Relaxed structures from a DFT study of an O vacancy near the interface of Al2O3 on GaN(0001)

They can include metastable forms and reference structures, such as a clean host or a free molecule. Learned potentials proposed many of the starting structures, and made any amorphous part.

A periodic cell (Al104Ga150H8N150O157, charge +1, net moment 1 μB), relaxed in HSE06:
569
Lattice="11.037 11.47 0 -11.92 11.47 0 -0.3313 -0.3754 23.6772" pbc="T T T"
N 0.799 10.09 0.04
N -4.041 16.979 0.041
N 0.369 21.567 0.047
N 2.547 4.014 0.076
N -0.505 4.787 0.147
N -3.599 5.498 0.053
N 6.976 8.566 0.147
N -3.166 13.932 0.123
N 8.32 13.931 0.143
N 2.098 15.467 0.076
N -0.95 16.253 0.121
N 0.354 1.694 0.21
N 4.762 6.276 0.182
N -4.512 8.557 0.156
N -7.564 9.369 0.189
N 3.912 9.372 0.178
N -5.372 11.648 0.243
N 6.109 11.649 0.24
N -0.1 13.156 0.199
N 4.313 17.737 0.172
N 1.694 7.067 0.26
N -1.425 7.833 0.304
N -2.322 10.89 0.289
N 9.171 10.886 0.299
N 1.253 18.534 0.255
N -1.859 19.302 0.287
Ga -8.919 10.637 0.749
Ga 2.55 10.629 0.738
Ga 4.724 12.949 0.674
Ga -6.746 12.964 0.682
Ga -9.744 13.674 0.707
Ga 1.719 13.66 0.707
Ga -4.549 15.219 0.679
Ga 6.932 15.21 0.69
Ga -0.982 3.011 0.796
Ga 1.247 5.247 0.812
Ga -1.886 6.007 0.818
Ga -4.914 6.753 0.776
Ga 3.49 7.582 0.822
Ga 0.351 8.36 0.841
Ga -5.803 9.834 0.833
Ga 5.676 9.832 0.824
Ga -0.51 11.336 0.802
Ga -1.435 14.48 0.778
Ga -7.593 15.948 0.76
Ga 3.877 15.944 0.757
Ga 0.794 16.714 0.8
Ga -2.326 17.476 0.802
Ga -5.348 18.231 0.771
Ga 3.048 19.05 0.823
Ga -0.088 19.833 0.835
Ga -0.939 22.812 0.81
Ga -2.79 9.086 0.892
Ga 8.698 9.08 0.887
Ga -3.612 12.206 0.86
Ga 7.872 12.198 0.862
N 2.122 2.208 2.678
N -0.967 2.977 2.739
N 4.314 4.496 2.72
N -4.944 6.789 2.735
N 6.538 6.792 2.731
N -8.929 10.628 2.714
N 2.543 10.626 2.703
N -0.524 11.375 2.744
N -6.729 12.919 2.672
N 4.746 12.916 2.661
N 1.673 13.674 2.674
N -1.414 14.445 2.728
N -4.518 15.205 2.679
N 6.957 15.202 2.682
N 3.869 15.962 2.714
N 0.793 16.735 2.742
N -0.957 22.849 2.749
N 1.238 5.267 2.752
N -1.861 6.017 2.764
N 3.442 7.569 2.758
N 0.358 8.333 2.774
N -2.754 9.093 2.814
N 8.731 9.091 2.808
N -5.826 9.858 2.768
N 5.652 9.858 2.76
N -3.628 12.166 2.786
N 7.853 12.164 2.786
N -2.299 17.488 2.752
N 3.001 19.037 2.759
N -0.08 19.805 2.77
Ga -8.481 12.412 3.35
Ga 2.992 12.407 3.34
Ga -6.273 14.692 3.338
Ga 5.201 14.687 3.335
Ga 0.365 1.7 3.368
Ga 2.557 3.98 3.37
Ga -0.527 4.755 3.395
Ga -3.634 5.502 3.367
Ga 4.769 6.28 3.359
Ga 1.679 7.048 3.399
Ga -1.416 7.807 3.396
Ga -4.521 8.571 3.411
Ga 6.963 8.572 3.403
Ga -7.604 9.361 3.378
Ga 3.872 9.362 3.37
Ga 0.799 10.115 3.403
Ga -2.298 10.886 3.405
Ga 9.188 10.884 3.399
Ga -5.409 11.659 3.374
Ga 6.07 11.657 3.365
Ga -0.087 13.168 3.361
Ga -3.191 13.959 3.376
Ga 8.291 13.958 3.374
Ga 2.109 15.448 3.361
Ga -0.973 16.222 3.388
Ga -4.073 16.974 3.361
Ga 4.325 17.746 3.361
Ga 1.236 18.517 3.394
Ga -1.854 19.275 3.391
Ga 0.363 21.585 3.406
N 0.351 1.694 5.324
N 2.541 3.984 5.329
N -0.533 4.751 5.346
N -3.632 5.515 5.319
N 4.758 6.293 5.314
N 1.665 7.043 5.346
N -1.417 7.807 5.346
N 6.969 8.587 5.344
N -7.611 9.354 5.33
N 3.864 9.357 5.321
N 0.782 10.105 5.347
N 9.189 10.88 5.344
N -5.406 11.651 5.324
N 6.076 11.652 5.314
N -8.496 12.406 5.311
N 2.979 12.405 5.298
N -0.099 13.161 5.319
N -3.185 13.939 5.334
N 8.298 13.943 5.327
N -6.278 14.695 5.3
N 5.199 14.693 5.294
N 2.096 15.452 5.32
N -0.979 16.218 5.342
N -4.072 16.987 5.314
N 4.316 17.757 5.314
N 1.223 18.511 5.343
N -1.855 19.276 5.34
N 0.346 21.575 5.349
N -4.516 8.587 5.354
N -2.299 10.88 5.353
Ga 4.316 4.503 5.93
Ga 6.53 6.796 5.949
Ga 5.634 9.866 5.948
Ga 4.74 12.915 5.941
Ga 3.87 15.967 5.926
Ga -0.085 -0.085 5.992
Ga 2.104 2.201 5.982
Ga -0.97 2.964 5.976
Ga 1.226 5.261 5.992
Ga -1.868 6.022 5.966
Ga -4.951 6.793 5.953
Ga 3.432 7.569 5.954
Ga 0.344 8.32 5.989
Ga -2.737 9.089 5.977
Ga 8.747 9.091 5.97
Ga -5.847 9.87 5.969
Ga -8.932 10.627 5.98
Ga 2.543 10.629 5.971
Ga -0.533 11.383 5.993
Ga -3.639 12.149 5.968
Ga 7.851 12.151 5.95
Ga -6.735 12.919 5.954
Ga 1.658 13.668 5.968
Ga -1.416 14.432 5.977
Ga -4.518 15.21 5.955
Ga 6.961 15.205 5.953
Ga 0.78 16.731 5.985
Ga -2.311 17.495 5.965
Ga 2.99 19.035 5.954
Ga -0.097 19.791 5.988
N 2.089 2.2 7.946
N -0.968 2.953 7.935
N -4.078 3.732 7.907
N 4.308 4.516 7.876
N -1.876 6.016 7.917
N -4.947 6.809 7.899
N 6.534 6.815 7.893
N -8.056 7.567 7.906
N 3.419 7.578 7.907
N 0.341 8.309 7.944
N -2.724 9.084 7.927
N -5.855 9.881 7.921
N 5.627 9.874 7.893
N -8.947 10.623 7.93
N 2.525 10.629 7.92
N -11.995 11.375 7.947
N -3.645 12.134 7.925
N 7.855 12.14 7.899
N -6.753 12.922 7.904
N 4.721 12.913 7.887
N 1.641 13.666 7.929
N -1.415 14.42 7.94
N -4.52 15.212 7.907
N 3.861 15.974 7.873
N -2.323 17.493 7.916
N -0.099 19.783 7.942
N -3.157 20.56 7.92
N 1.211 5.261 7.964
N -0.526 11.369 7.951
N 0.764 16.732 7.957
Ga -2.744 2.448 8.534
Ga 2.566 3.982 8.542
Ga -3.64 5.523 8.547
Ga -6.717 6.292 8.489
Ga 4.763 6.306 8.49
Ga -4.51 8.612 8.517
Ga 6.976 8.615 8.506
Ga -7.622 9.355 8.549
Ga 3.859 9.371 8.537
Ga 6.074 11.665 8.515
Ga -3.199 13.921 8.533
Ga -6.3 14.705 8.511
Ga 5.178 14.691 8.497
Ga 2.111 15.445 8.529
Ga 0.332 1.672 8.625
Ga -0.579 4.743 8.577
Ga 1.671 7.054 8.579
Ga -1.419 7.783 8.58
Ga -10.693 10.084 8.612
Ga 0.787 10.079 8.608
Ga -2.298 10.873 8.573
Ga 9.192 10.879 8.568
Ga -5.428 11.673 8.576
Ga -8.503 12.397 8.583
Ga 2.966 12.4 8.575
Ga -0.107 13.137 8.619
Ga -1.029 16.219 8.57
Ga -4.088 17.002 8.556
Ga 1.229 18.527 8.574
Ga -1.859 19.259 8.583
N -6.701 6.298 10.418
N 4.771 6.335 10.415
N 6.99 8.671 10.437
N 6.061 11.708 10.446
N -6.315 14.727 10.443
N 5.159 14.696 10.436
N -2.748 2.453 10.474
N 2.592 3.981 10.504
N -3.669 5.521 10.509
N -1.418 7.743 10.536
N -4.504 8.656 10.453
N -7.637 9.355 10.496
N 3.849 9.399 10.481
N -2.284 10.874 10.521
N 9.217 10.889 10.514
N -5.474 11.722 10.539
N -8.538 12.388 10.541
N 2.935 12.407 10.538
N -3.21 13.922 10.468
N 2.125 15.445 10.489
N -1.067 16.216 10.545
N -4.125 17.01 10.522
N -1.855 19.226 10.541
N 0.312 1.646 10.623
N -0.61 4.736 10.553
N 1.692 7.026 10.571
N -10.683 10.022 10.578
N 0.8 10.012 10.574
N -0.122 13.103 10.622
N 1.249 18.503 10.56
Ga -4.107 3.709 11.019
Ga 1.212 5.21 11.009
Ga 5.64 9.933 11.038
Ga -4.55 15.194 11.037
Ga 3.901 16.008 11.041
Ga 0.758 16.694 10.987
Ga 4.363 4.574 11.075
Ga -4.966 6.854 11.057
Ga 6.501 6.887 11.078
Ga -7.993 7.564 11.098
Ga 3.485 7.611 11.076
Ga -2.718 9.095 11.086
Ga 8.773 9.118 11.084
Ga -5.861 9.909 11.072
Ga 4.717 12.932 11.108
Ga -1.479 14.4 11.121
Ga 2.096 2.212 11.161
Ga -1.032 2.936 11.172
Ga -8.948 10.604 11.211
Ga 2.525 10.624 11.226
Ga -3.661 12.139 11.166
Ga 7.834 12.137 11.158
Ga -6.823 13.014 11.202
Ga 1.645 13.692 11.194
Ga -1.946 6.004 11.258
Ga 0.327 8.228 11.25
Ga -11.996 11.277 11.288
Ga -0.528 11.261 11.263
Ga -2.405 17.498 11.268
Ga -0.109 19.714 11.253
H -3.61 12.085 12.701
H 7.842 12.069 12.696
O 1.062 4.991 12.841
O -4.863 7.315 12.837
O 6.568 7.459 12.831
O 6.81 14.828 12.828
O 0.625 16.542 12.819
O -7.567 7.408 12.9
O 3.891 7.605 12.878
O -2.406 8.916 12.914
O -6.147 9.904 12.893
O 5.386 10.118 12.859
O -4.652 14.851 12.861
O 4.207 16.085 12.921
O -7.144 16.326 12.918
O -2.836 20.473 12.921
O 1.81 2.398 12.992
O -0.255 10.663 13.048
O 4.517 13.063 12.973
O -7.278 13.547 12.972
O 1.345 13.997 13.038
O -1.599 14.513 13.049
O -1.147 3.061 13.146
O -2.413 6.073 13.142
O -8.901 10.81 13.102
O 2.55 10.907 13.112
O -2.92 17.642 13.129
O -0.682 22.205 13.089
O 0.194 7.811 13.172
O -0.205 19.361 13.172
Al -3.318 7.628 13.675
Al 5.098 14.64 13.679
Al -3.785 19.193 13.652
Al 0.542 3.517 13.784
Al -6.158 8.284 13.807
Al 5.292 8.508 13.797
Al 4.24 11.133 13.847
Al -6.33 14.853 13.757
Al -0.045 15.132 13.752
Al -2.867 2.99 13.92
Al 4.061 6.167 13.889
Al 0.845 6.345 13.934
Al -3.257 14.389 13.888
Al 3.576 17.442 13.935
Al 0.394 17.879 13.934
Al -0.912 9.211 14.027
Al -7.312 10.765 13.965
Al -1.35 20.72 14.071
Al 1.07 11.114 14.286
Al -10.342 11.184 14.301
Al -8.949 13.849 14.374
Al 2.183 13.939 14.59
O 2.45 6.206 14.713
O -3.316 12.795 14.703
O 8.189 12.856 14.743
O 6.981 8.668 14.848
O -0.769 16.745 14.788
O 1.978 17.644 14.779
O -0.263 5.2 14.892
Al -2.016 5.696 14.893
O -4.545 8.569 14.864
O 4.289 9.583 14.928
Al -2.611 17.241 14.906
O -7.231 9.307 14.992
O -6.412 11.904 14.964
O 3.557 14.972 15.041
O -7.762 15.087 15.002
O 0.417 0.836 15.137
O -6.318 6.705 15.05
O 5.058 6.967 15.071
O -1.965 7.541 15.12
O -0.141 12.249 15.076
O 6.091 14.388 15.114
O -2.279 19.13 15.101
O -2.838 4.176 15.239
O 0.651 9.591 15.215
O -2.081 10.203 15.165
O 9.435 10.321 15.238
O -8.879 12.229 15.205
O 2.377 12.283 15.242
O -5.248 14.449 15.206
O -2.953 15.509 15.174
O 0.269 21.154 15.244
O 1.465 3.133 15.288
Al -1.868 11.935 15.332
O 4.938 12.03 15.273
Al 9.715 12.056 15.342
O 0.72 14.658 15.364
Al -4.931 12.631 15.555
Al 6.564 12.631 15.565
O -4.421 17.428 15.65
Al -3.555 9.623 15.917
Al 7.971 9.667 15.951
Al 6.51 7.367 16.112
Al -5.02 7.31 16.197
Al -4.463 15.699 16.294
Al 2.487 6.542 16.448
O -4.216 11.1 16.524
O 7.139 11.076 16.545
Al 3.648 12.222 16.489
Al -7.453 12.309 16.48
Al 1.95 17.895 16.539
Al 0.714 2.036 16.591
Al -4.109 3.632 16.587
Al 4.115 9.211 16.598
Al 0.066 13.352 16.588
Al -0.644 16.427 16.583
Al -0.099 5.176 16.711
Al -7.471 9.128 16.687
Al -7.599 15.438 16.725
Al 3.923 15.366 16.74
O -1.12 1.588 16.778
O 0.764 6.699 16.783
O -8.961 8.172 16.846
O 2.658 8.253 16.76
Al 0.929 8.915 16.841
O -1.684 12.842 16.821
O -1.761 5.823 16.937
O -2.204 17.283 16.929
Al 0.538 20.637 16.896
O 0.313 17.775 16.981
Al -2.292 19.069 17.015
Al -1.946 7.599 17.06
O -3.568 8.302 17.11
O 7.99 8.294 17.077
O -5.79 12.878 17.166
O 6.506 13.382 17.195
O 5.356 8.124 17.343
O -8.089 13.846 17.308
O 3.204 5.243 17.392
O -6.221 8.036 17.363
O -0.782 8.884 17.415
O -7.531 10.742 17.438
O 3.578 13.743 17.427
O 5.507 15.918 17.409
O -6.009 15.991 17.361
O 2.831 16.632 17.42
O -1.125 20.345 17.434
O 0.197 3.651 17.498
O 3.943 10.775 17.486
O -0.556 14.932 17.519
O -3.421 15.281 17.773
O -2.843 3.791 17.897
O 1.053 12.694 17.902
Al -2.34 13.926 18.024
Al -1.86 2.389 18.113
Al -4.764 11.84 18.052
Al 6.849 11.936 18.07
O -10.406 12.832 18.065
O 1.503 9.766 18.425
O -9.896 9.86 18.48
Al -2.393 5.355 18.719
Al -2.847 16.822 18.683
O -3.434 12.662 18.769
O 8.218 12.561 18.873
O -1.805 7.187 18.996
Al 5.078 7.717 19.048
Al -8.517 13.817 19.02
O -2.207 18.667 18.977
Al -6.418 7.678 19.09
Al -1.197 9.329 19.099
Al 1.087 11.404 19.108
Al -1.633 20.743 19.12
O -5.573 10.789 19.218
O 5.933 10.918 19.207
Al -10.349 11.467 19.187
Al 3.033 13.81 19.152
Al -6.004 16.129 19.184
Al -7.387 10.652 19.349
O -0.633 11.022 19.31
O 1.725 15.082 19.317
Al 5.485 16.142 19.253
O -1.017 22.449 19.316
Al 0.392 3.507 19.369
O 2.214 3.681 19.384
O -0.712 4.983 19.405
Al 2.95 5.354 19.373
O -6.822 6 19.424
O 4.67 6.037 19.383
O 1.665 6.652 19.428
O -7.739 8.814 19.426
O 3.744 8.835 19.43
O -2.794 10.12 19.374
O 8.726 10.081 19.429
Al 4.113 10.663 19.372
Al -0.131 14.922 19.387
O -1.203 16.409 19.439
Al 2.49 16.768 19.37
O -0.778 2.189 19.519
O -1.336 13.634 19.51
O 1.259 18.096 19.475
Al 1.931 8.452 19.646
O -8.503 12.086 19.595
O 2.927 12.053 19.581
O -3.915 5.209 19.736
Al -2.067 11.964 19.687
O 4.477 14.74 19.745
O -7.044 14.752 19.69
O -4.369 16.693 19.701
Al 1.499 19.909 19.656
Al -0.208 6.677 19.835
Al 9.563 11.96 19.795
Al -0.624 18.113 19.793
O -4.986 8.103 19.943
O 6.475 8.186 19.941
Al -4.37 9.696 19.869
Al 7.112 9.772 19.877
O 0.087 8.492 20.085
O -0.318 19.942 20.07
O -10.318 11.205 21.141
O 1.143 11.164 21.113
O 0.575 3.678 21.308
O 3.074 5.17 21.299
O -7.495 10.624 21.317
O 3.989 10.629 21.315
O 0.116 15.104 21.297
O 2.634 16.571 21.288
O -2.597 12.098 21.422
O -5.173 13.559 21.373
O 6.345 13.56 21.385
O 2.035 8.645 21.463
O -9.438 8.658 21.473
O 8.973 12.111 21.488
O 2.971 13.741 21.482
O -8.483 13.769 21.543
O -6.096 16.265 21.545
O -1.138 17.777 21.541
O -2.478 3.859 21.598
O -0.712 6.313 21.561
O -4.242 9.763 21.638
Al -6.647 14.431 21.581
Al 4.866 14.423 21.626
O -2.948 15.332 21.585
O 5.394 16.263 21.555
Al -3.845 5.139 21.681
O -3.455 6.931 21.741
O -6.653 7.641 21.74
O 4.841 7.652 21.745
O 7.238 9.81 21.651
Al -8.737 11.936 21.685
Al 2.704 11.906 21.67
Al -4.302 16.619 21.654
O -3.895 18.418 21.714
O -1.451 9.264 21.762
Al 0.472 9.594 21.767
O -1.861 20.732 21.76
Al 0.052 21.08 21.778
Al 2.271 3.667 21.859
Al -4.847 8.075 21.897
Al 6.64 8.103 21.882
Al -3.56 13.607 21.915
Al 7.955 13.609 21.942
Al 1.805 15.101 21.873
Al -1.302 15.987 21.915
Al -0.84 4.522 21.95
Al 4.501 5.912 22.004
Al -7.813 9.011 22.012
Al 3.663 9.003 21.997
Al 4.044 17.365 21.991
Al -2.716 10.477 22.148
Al -2.275 18.994 22.138
Al -1.849 7.533 22.159
Al 8.788 10.467 22.161
H -0.01 1.296 22.869
H 1.361 6.719 22.92
H -5.666 11.244 22.901
H 5.824 11.241 22.899
H -0.459 12.758 22.857
H 0.915 18.19 22.915
N 2.656 11.988 23.641
N -8.811 11.992 23.656
N -6.645 14.348 23.663
N 4.828 14.338 23.655
